Relaxed structures from a DFT study of interstitial Al at the 90° Shockley partial in Si (Fd-3m)

They can include metastable forms and reference structures, such as a clean host or a free molecule. Learned potentials proposed many of the starting structures, and made any amorphous part.

The defect in the dipole's cell (AlSi576, charge -3), relaxed in r2SCAN:
577
Lattice="18.8602 -18.9094 0.0129 21.0645 18.9094 -0.0214 0 0 15.3992" pbc="T T T"
Si 19.638 -16.149 0.019
Si 21.826 -15.344 0.02
Si 21.733 -12.987 0.014
Si 17.27 -12.215 0.012
Si 23.918 -12.155 0.015
Si 10.537 -9.879 0.006
Si 17.242 -9.85 0.01
Si 23.889 -9.813 0.012
Si 19.468 -9.059 0.012
Si 19.496 -6.699 0.015
Si 26.114 -6.69 0.006
Si 8.261 -5.879 0.005
Si 15.052 -5.906 0.006
Si 21.72 -5.903 0.014
Si 28.331 -5.929 0.03
Si 34.844 -3.678 0.009
Si 28.38 -3.586 0.049
Si 15.156 -3.543 0.009
Si 21.818 -3.546 0.019
Si 3.685 -2.752 0.019
Si 17.42 -2.763 0.011
Si 24.045 -2.748 0.016
Si 17.728 -0.417 0.019
Si 24.288 -0.394 0.019
Si 1.103 0.401 0.042
Si 19.953 0.4 0.007
Si 20.264 2.745 0.013
Si 26.951 2.719 -0.008
Si 7.342 2.796 0.002
Si 13.753 2.885 0.021
Si 29.266 3.426 0.013
Si 36.18 3.524 -0.011
Si 15.965 3.592 0.012
Si 22.504 3.552 0.011
Si 29.343 5.823 -0.005
Si 16.025 5.928 0.013
Si 22.625 5.908 0.006
Si 18.236 6.7 0.007
Si 24.864 6.69 0.003
Si 18.255 9.046 0.008
Si 11.643 9.066 -0.008
Si 24.896 9.055 0
Si 13.855 9.815 0.027
Si 20.462 9.846 0
Si 27.127 9.844 0.006
Si 20.427 12.201 -0.002
Si 27.104 12.216 -0.003
Si 16.037 12.906 0.003
Si 22.635 12.997 -0.006
Si 22.542 15.355 -0.006
Si 18.127 16.118 -0.003
Si 30.601 -2.875 0.131
Si 3.363 -0.392 0.087
Si 7.634 0.433 0.072
Si 13.834 12.146 0.058
Si 13.352 0.602 0.266
Si 31.149 -0.648 0.65
Si 11.14 0.616 1.259
Si 33.347 -0.632 1.668
Si 11.719 -3.434 1.805
Si 10.583 2.868 1.762
Si 16.302 -16.154 1.929
Si 18.507 -15.349 1.938
Si 18.409 -12.993 1.934
Si 25.022 -12.953 1.925
Si 13.878 -12.268 1.928
Si 20.618 -12.198 1.936
Si 13.877 -9.876 1.923
Si 20.583 -9.842 1.934
Si 27.181 -9.813 1.911
Si 16.114 -9.073 1.937
Si 29.402 -9.094 1.931
Si 9.424 -9.046 1.933
Si 22.792 -9.038 1.938
Si 29.394 -6.774 1.94
Si 16.149 -6.698 1.941
Si 22.815 -6.687 1.938
Si 9.432 -6.644 1.924
Si 18.39 -5.914 1.941
Si 25.031 -5.902 1.932
Si 11.678 -5.832 1.867
Si 18.493 -3.553 1.948
Si 4.839 -3.526 1.947
Si 25.112 -3.549 1.937
Si 33.753 -2.921 1.928
Si 20.735 -2.752 1.943
Si 14.047 -2.71 1.912
Si 27.552 -0.42 1.913
Si 23.209 0.412 1.932
Si 37.723 0.398 1.926
Si 16.98 2.743 1.941
Si 4.077 2.766 1.935
Si 23.593 2.752 1.938
Si 32.708 3.364 1.906
Si 19.201 3.542 1.941
Si 25.875 3.522 1.94
Si 6.229 3.614 1.907
Si 12.72 3.725 1.925
Si 32.705 5.783 1.902
Si 19.309 5.895 1.934
Si 25.976 5.888 1.929
Si 12.74 6.033 1.933
Si 28.239 6.634 1.938
Si 14.958 6.728 1.938
Si 21.529 6.7 1.931
Si 8.341 6.774 1.865
Si 28.262 9.033 1.926
Si 14.959 9.056 1.949
Si 21.563 9.058 1.928
Si 17.163 9.829 1.938
Si 23.785 9.852 1.924
Si 17.128 12.167 1.94
Si 23.76 12.216 1.922
Si 19.316 12.98 1.927
Si 25.981 13.018 1.922
Si 19.224 15.33 1.923
Si 21.405 16.143 1.92
Si 21.094 18.503 1.933
Si 31.593 -6.019 2.017
Si 27.332 -2.779 1.965
Si 7.064 -2.701 1.955
Si 14.534 -0.385 2.012
Si 20.976 -0.4 1.952
Si 4.49 0.421 2.005
Si 16.746 0.393 1.97
Si 30.352 2.639 1.987
Si 31.571 -3.695 2.074
Si 6.801 -0.334 2.11
Si 29.773 0.331 2.266
Si 11.242 -0.347 3.464
Si 34.255 0.323 3.679
Si 9.473 3.688 3.697
Si 26.081 -9.061 3.844
Si 12.764 -9.041 3.841
Si 12.783 -6.644 3.822
Si 10.661 -2.652 3.752
Si 24.263 -0.395 3.848
Si 36.57 -0.422 3.79
Si 26.485 0.378 3.82
Si 33.966 2.69 3.812
Si 13.696 2.776 3.831
Si 36.192 3.521 3.828
Si 9.451 6.013 3.768
Si 31.596 6.625 3.838
Si 24.912 9.071 3.847
Si 27.149 9.869 3.843
Si 27.148 12.258 3.838
Si 22.625 12.99 3.845
Si 22.527 15.346 3.842
Si 18.107 16.14 3.839
Si 19.638 -16.145 3.865
Si 21.826 -15.339 3.868
Si 15.049 -13.021 3.85
Si 21.727 -12.989 3.862
Si 17.273 -12.221 3.858
Si 23.92 -12.188 3.859
Si 10.539 -9.88 3.853
Si 17.247 -9.856 3.857
Si 23.881 -9.844 3.859
Si 19.471 -9.063 3.859
Si 19.502 -6.703 3.861
Si 26.08 -6.732 3.857
Si 28.297 -6.031 3.86
Si 15.038 -5.881 3.865
Si 21.724 -5.901 3.862
Si 8.322 -5.804 3.857
Si 28.315 -3.722 3.87
Si 34.816 -3.621 3.885
Si 15.115 -3.507 3.874
Si 21.823 -3.546 3.862
Si 8.316 -3.39 3.851
Si 3.66 -2.755 3.862
Si 17.398 -2.751 3.875
Si 24.048 -2.749 3.861
Si 3.34 -0.397 3.872
Si 17.701 -0.406 3.942
Si 1.107 0.408 3.853
Si 13.436 0.419 3.902
Si 19.95 0.398 3.906
Si 20.271 2.743 3.867
Si 26.967 2.707 3.881
Si 7.299 2.899 3.859
Si 29.304 3.424 3.947
Si 15.915 3.54 3.861
Si 22.51 3.553 3.863
Si 29.344 5.823 3.892
Si 16.005 5.89 3.859
Si 22.631 5.912 3.855
Si 18.22 6.678 3.859
Si 24.87 6.701 3.851
Si 11.647 6.772 3.855
Si 18.247 9.026 3.857
Si 11.638 9.093 3.863
Si 13.859 9.811 3.879
Si 20.452 9.836 3.854
Si 13.839 12.135 3.909
Si 20.42 12.191 3.85
Si 16.021 12.946 3.865
Si 30.456 -2.868 4.008
Si 7.716 0.61 4.124
Si 29.882 -0.614 4.488
Si 9.918 0.609 5.125
Si 27.685 -0.599 5.559
Si 10.452 2.855 5.629
Si 11.708 -3.443 5.737
Si 33.411 -0.431 5.715
Si 37.687 0.39 5.716
Si 8.355 6.756 5.718
Si 21.1 18.512 5.747
Si 16.287 -16.161 5.782
Si 18.496 -15.359 5.789
Si 18.403 -13 5.787
Si 25.02 -12.937 5.798
Si 13.925 -12.217 5.777
Si 20.612 -12.206 5.788
Si 20.576 -9.85 5.787
Si 13.901 -9.841 5.766
Si 27.189 -9.82 5.765
Si 16.134 -9.057 5.78
Si 22.784 -9.053 5.784
Si 29.397 -9.059 5.798
Si 9.424 -9.049 5.779
Si 16.165 -6.692 5.779
Si 22.802 -6.705 5.788
Si 29.389 -6.735 5.809
Si 9.432 -6.649 5.779
Si 31.596 -5.996 5.839
Si 18.405 -5.911 5.786
Si 25.014 -5.93 5.784
Si 11.673 -5.838 5.759
Si 18.514 -3.555 5.787
Si 25.071 -3.592 5.791
Si 4.825 -3.538 5.773
Si 27.286 -2.885 5.78
Si 33.697 -2.796 5.784
Si 7.035 -2.702 5.767
Si 14.009 -2.704 5.822
Si 20.757 -2.749 5.791
Si 21.051 -0.403 5.807
Si 4.331 0.415 5.819
Si 23.286 0.412 5.799
Si 16.964 2.738 5.791
Si 4.077 2.779 5.782
Si 23.599 2.758 5.789
Si 19.193 3.536 5.786
Si 25.866 3.537 5.789
Si 32.843 3.496 5.774
Si 6.235 3.637 5.801
Si 12.668 3.58 5.758
Si 12.707 5.927 5.767
Si 19.307 5.891 5.782
Si 25.972 5.902 5.779
Si 32.77 5.871 5.763
Si 14.927 6.678 5.782
Si 21.527 6.696 5.779
Si 28.222 6.678 5.787
Si 14.946 9.014 5.791
Si 21.562 9.053 5.775
Si 28.254 9.06 5.772
Si 17.15 9.81 5.779
Si 23.784 9.846 5.771
Si 17.124 12.153 5.776
Si 23.756 12.208 5.766
Si 19.309 12.986 5.771
Si 25.973 13.011 5.757
Si 19.218 15.344 5.766
Si 21.406 16.149 5.766
Si 31.564 -3.668 5.89
Si 6.537 -0.368 5.88
Si 16.571 0.402 5.858
Si 30.613 2.683 5.862
Si 14.259 -0.344 5.952
Si 31.209 0.369 6.122
Si 9.82 -0.369 7.311
Si 10.415 -2.678 7.595
Si 26.777 0.341 7.599
Si 34.48 0.345 7.633
Si 9.468 3.68 7.589
Si 9.442 6.004 7.645
Si 19.635 -16.147 7.717
Si 21.824 -15.343 7.719
Si 15.059 -13.005 7.71
Si 21.733 -12.986 7.714
Si 17.28 -12.208 7.714
Si 23.918 -12.154 7.714
Si 10.542 -9.867 7.708
Si 17.25 -9.842 7.711
Si 23.89 -9.811 7.712
Si 12.774 -9.057 7.693
Si 19.474 -9.053 7.713
Si 26.099 -9.027 7.691
Si 12.805 -6.674 7.671
Si 19.505 -6.693 7.715
Si 26.116 -6.685 7.71
Si 8.261 -5.875 7.701
Si 15.055 -5.903 7.705
Si 21.732 -5.895 7.716
Si 28.331 -5.921 7.732
Si 28.373 -3.574 7.741
Si 34.807 -3.626 7.689
Si 8.192 -3.502 7.694
Si 15.158 -3.541 7.707
Si 21.836 -3.537 7.719
Si 3.686 -2.75 7.714
Si 17.423 -2.761 7.71
Si 24.071 -2.74 7.718
Si 17.731 -0.416 7.716
Si 24.444 -0.398 7.667
Si 36.706 -0.413 7.674
Si 1.099 0.402 7.722
Si 19.958 0.4 7.702
Si 20.269 2.745 7.711
Si 27.016 2.706 7.677
Si 33.998 2.69 7.706
Si 7.341 2.797 7.702
Si 13.75 2.886 7.721
Si 29.32 3.457 7.723
Si 36.208 3.537 7.7
Si 15.962 3.593 7.711
Si 22.51 3.554 7.711
Si 16.024 5.928 7.712
Si 22.625 5.909 7.704
Si 29.35 5.851 7.697
Si 31.602 6.643 7.689
Si 11.647 6.745 7.688
Si 18.235 6.7 7.705
Si 24.863 6.692 7.704
Si 18.256 9.044 7.702
Si 11.639 9.07 7.698
Si 24.897 9.059 7.697
Si 13.858 9.801 7.712
Si 20.461 9.849 7.698
Si 27.122 9.864 7.688
Si 13.839 12.126 7.73
Si 20.427 12.204 7.695
Si 27.101 12.23 7.685
Si 16.023 12.943 7.689
Si 22.635 13 7.692
Si 22.543 15.358 7.689
Si 18.107 16.133 7.689
Si 3.361 -0.391 7.775
Si 7.636 0.434 7.771
Si 30.59 -2.843 7.858
Si 13.347 0.603 7.967
Si 31.109 -0.57 8.321
Si 11.137 0.617 8.96
Si 33.293 -0.6 9.444
Si 11.72 -3.429 9.504
Si 10.581 2.869 9.462
Si 16.311 -16.152 9.641
Si 18.513 -15.346 9.644
Si 18.414 -12.99 9.638
Si 25.021 -12.952 9.625
Si 13.891 -12.254 9.633
Si 20.622 -12.195 9.638
Si 13.885 -9.864 9.626
Si 20.588 -9.839 9.636
Si 27.179 -9.811 9.613
Si 16.121 -9.065 9.638
Si 29.395 -9.083 9.637
Si 9.424 -9.031 9.63
Si 22.796 -9.033 9.639
Si 29.388 -6.759 9.649
Si 16.154 -6.692 9.641
Si 22.823 -6.683 9.641
Si 9.433 -6.634 9.622
Si 18.396 -5.909 9.64
Si 25.04 -5.893 9.638
Si 11.68 -5.826 9.566
Si 4.838 -3.526 9.645
Si 18.502 -3.549 9.645
Si 25.128 -3.542 9.646
Si 33.739 -2.899 9.633
Si 14.049 -2.708 9.61
Si 20.747 -2.749 9.639
Si 21.023 -0.399 9.619
Si 23.281 0.403 9.573
Si 37.74 0.403 9.599
Si 16.978 2.746 9.64
Si 23.617 2.748 9.624
Si 4.075 2.766 9.633
Si 32.728 3.399 9.623
Si 19.201 3.543 9.637
Si 25.904 3.505 9.624
Si 6.227 3.614 9.607
Si 12.718 3.725 9.625
Si 32.721 5.809 9.614
Si 19.309 5.896 9.631
Si 25.988 5.883 9.615
Si 12.739 6.034 9.633
Si 14.958 6.729 9.636
Si 21.529 6.701 9.629
Si 28.226 6.699 9.609
Si 8.34 6.775 9.566
Si 14.959 9.057 9.643
Si 21.563 9.059 9.625
Si 28.252 9.075 9.605
Si 17.162 9.833 9.624
Si 23.785 9.855 9.621
Si 17.128 12.172 9.617
Si 23.76 12.218 9.62
Si 19.315 12.986 9.62
Si 25.981 13.019 9.619
Si 19.22 15.337 9.611
Si 21.404 16.145 9.611
Si 21.103 18.506 9.613
Si 31.607 -6.072 9.685
Si 31.596 -3.771 9.738
Si 27.348 -2.763 9.67
Si 7.063 -2.701 9.654
Si 14.533 -0.383 9.709
Si 27.618 -0.418 9.664
Si 4.485 0.42 9.699
Si 16.744 0.395 9.664
Si 30.377 2.723 9.711
Si 6.798 -0.334 9.806
Si 29.827 0.414 10.038
Si 11.24 -0.345 11.165
Si 34.359 0.319 11.37
Si 9.472 3.688 11.397
Si 12.769 -9.027 11.541
Si 26.095 -9.035 11.546
Si 12.787 -6.634 11.521
Si 10.661 -2.651 11.452
Si 24.244 -0.398 11.531
Si 36.65 -0.405 11.495
Si 1.109 0.408 11.546
Si 26.454 0.375 11.538
Si 33.955 2.673 11.53
Si 13.696 2.777 11.53
Si 22.517 3.547 11.548
Si 36.182 3.512 11.54
Si 22.634 5.908 11.548
Si 29.339 5.938 11.54
Si 9.451 6.013 11.467
Si 24.875 6.696 11.539
Si 31.604 6.663 11.535
Si 18.246 9.03 11.55
Si 24.912 9.068 11.541
Si 27.147 9.874 11.543
Si 20.419 12.192 11.546
Si 27.146 12.262 11.539
Si 16.034 12.931 11.549
Si 22.625 12.99 11.543
Si 22.525 15.346 11.538
Si 18.124 16.146 11.535
Si 19.644 -16.143 11.568
Si 21.83 -15.335 11.57
Si 15.05 -13.028 11.555
Si 21.733 -12.983 11.563
Si 17.272 -12.222 11.56
Si 23.926 -12.178 11.56
Si 10.546 -9.857 11.552
Si 17.247 -9.857 11.558
Si 23.893 -9.83 11.56
Si 19.471 -9.063 11.56
Si 19.502 -6.704 11.56
Si 26.111 -6.698 11.562
Si 15.042 -5.875 11.564
Si 21.723 -5.902 11.562
Si 28.327 -5.95 11.573
Si 8.321 -5.801 11.558
Si 28.374 -3.614 11.588
Si 34.843 -3.645 11.555
Si 15.119 -3.502 11.572
Si 21.826 -3.549 11.562
Si 8.315 -3.387 11.552
Si 3.66 -2.759 11.561
Si 24.049 -2.752 11.564
Si 17.403 -2.749 11.57
Si 3.341 -0.399 11.569
Si 17.713 -0.403 11.626
Si 13.437 0.419 11.601
Si 19.97 0.396 11.577
Si 20.276 2.743 11.559
Si 26.98 2.708 11.583
Si 7.297 2.898 11.558
Si 15.914 3.544 11.56
Si 29.266 3.574 11.614
Si 16.004 5.896 11.56
Si 18.219 6.681 11.554
Si 11.646 6.774 11.555
Si 11.638 9.095 11.562
Si 13.863 9.807 11.578
Si 20.452 9.837 11.55
Si 13.847 12.128 11.603
Si 30.581 -2.883 11.659
Si 31.324 -0.669 11.662
Si 7.711 0.608 11.824
Al 29.336 0.543 12.618
Si 9.914 0.609 12.825
Si 10.452 2.854 13.328
Si 11.709 -3.44 13.438
Si 33.567 -0.537 13.382
Si 37.737 0.392 13.43
Si 32.749 5.847 13.45
Si 8.356 6.758 13.417
Si 16.292 -16.165 13.487
Si 18.499 -15.359 13.492
Si 18.404 -13.001 13.488
Si 25.021 -12.936 13.497
Si 13.906 -12.231 13.473
Si 20.613 -12.206 13.489
Si 13.895 -9.852 13.465
Si 20.575 -9.851 13.487
Si 27.192 -9.817 13.463
Si 16.128 -9.062 13.48
Si 22.783 -9.053 13.483
Si 29.398 -9.053 13.495
Si 9.422 -9.045 13.481
Si 16.161 -6.695 13.479
Si 22.8 -6.707 13.488
Si 29.397 -6.728 13.506
Si 9.431 -6.647 13.48
Si 31.611 -6.011 13.543
Si 18.401 -5.913 13.484
Si 25.009 -5.927 13.484
Si 11.674 -5.836 13.46
Si 18.509 -3.557 13.485
Si 25.079 -3.592 13.494
Si 4.823 -3.544 13.477
Si 27.291 -2.868 13.508
Si 33.78 -2.879 13.487
Si 20.751 -2.752 13.486
Si 7.032 -2.704 13.469
Si 14.011 -2.702 13.521
Si 27.417 -0.561 13.47
Si 21.03 -0.403 13.497
Si 4.324 0.413 13.522
Si 23.252 0.413 13.483
Si 16.966 2.74 13.488
Si 30.464 2.692 13.486
Si 4.079 2.778 13.483
Si 23.588 2.757 13.483
Si 32.757 3.443 13.459
Si 19.197 3.536 13.481
Si 25.853 3.543 13.477
Si 6.236 3.637 13.501
Si 12.668 3.579 13.457
Si 12.709 5.926 13.465
Si 19.307 5.893 13.479
Si 25.974 5.906 13.472
Si 14.925 6.685 13.487
Si 21.53 6.692 13.474
Si 28.224 6.688 13.481
Si 14.943 9.024 13.5
Si 21.562 9.05 13.473
Si 28.251 9.064 13.478
Si 17.153 9.805 13.477
Si 23.785 9.842 13.469
Si 17.128 12.145 13.471
Si 23.754 12.205 13.465
Si 19.312 12.981 13.47
Si 25.974 13.003 13.464
Si 19.225 15.337 13.463
Si 21.411 16.147 13.467
Si 21.131 18.513 13.457
Si 31.619 -3.691 13.579
Si 6.533 -0.369 13.582
Si 14.267 -0.343 13.648
Si 16.583 0.401 13.55
Si 31.474 0.384 13.909
Si 9.819 -0.37 15.011
Si 10.414 -2.68 15.296
Si 34.545 0.333 15.318
Si 9.469 3.679 15.288
Si 9.443 6.003 15.343
Si 15.047 -13.017 15.402
Si 12.768 -9.065 15.39
Si 26.098 -9.03 15.389
Si 12.802 -6.68 15.371
Si 8.191 -3.505 15.396
Si 36.754 -0.428 15.378
Si 26.525 0.387 15.386
Si 33.963 2.657 15.378
Si 31.591 6.627 15.378
Si 11.65 6.742 15.384
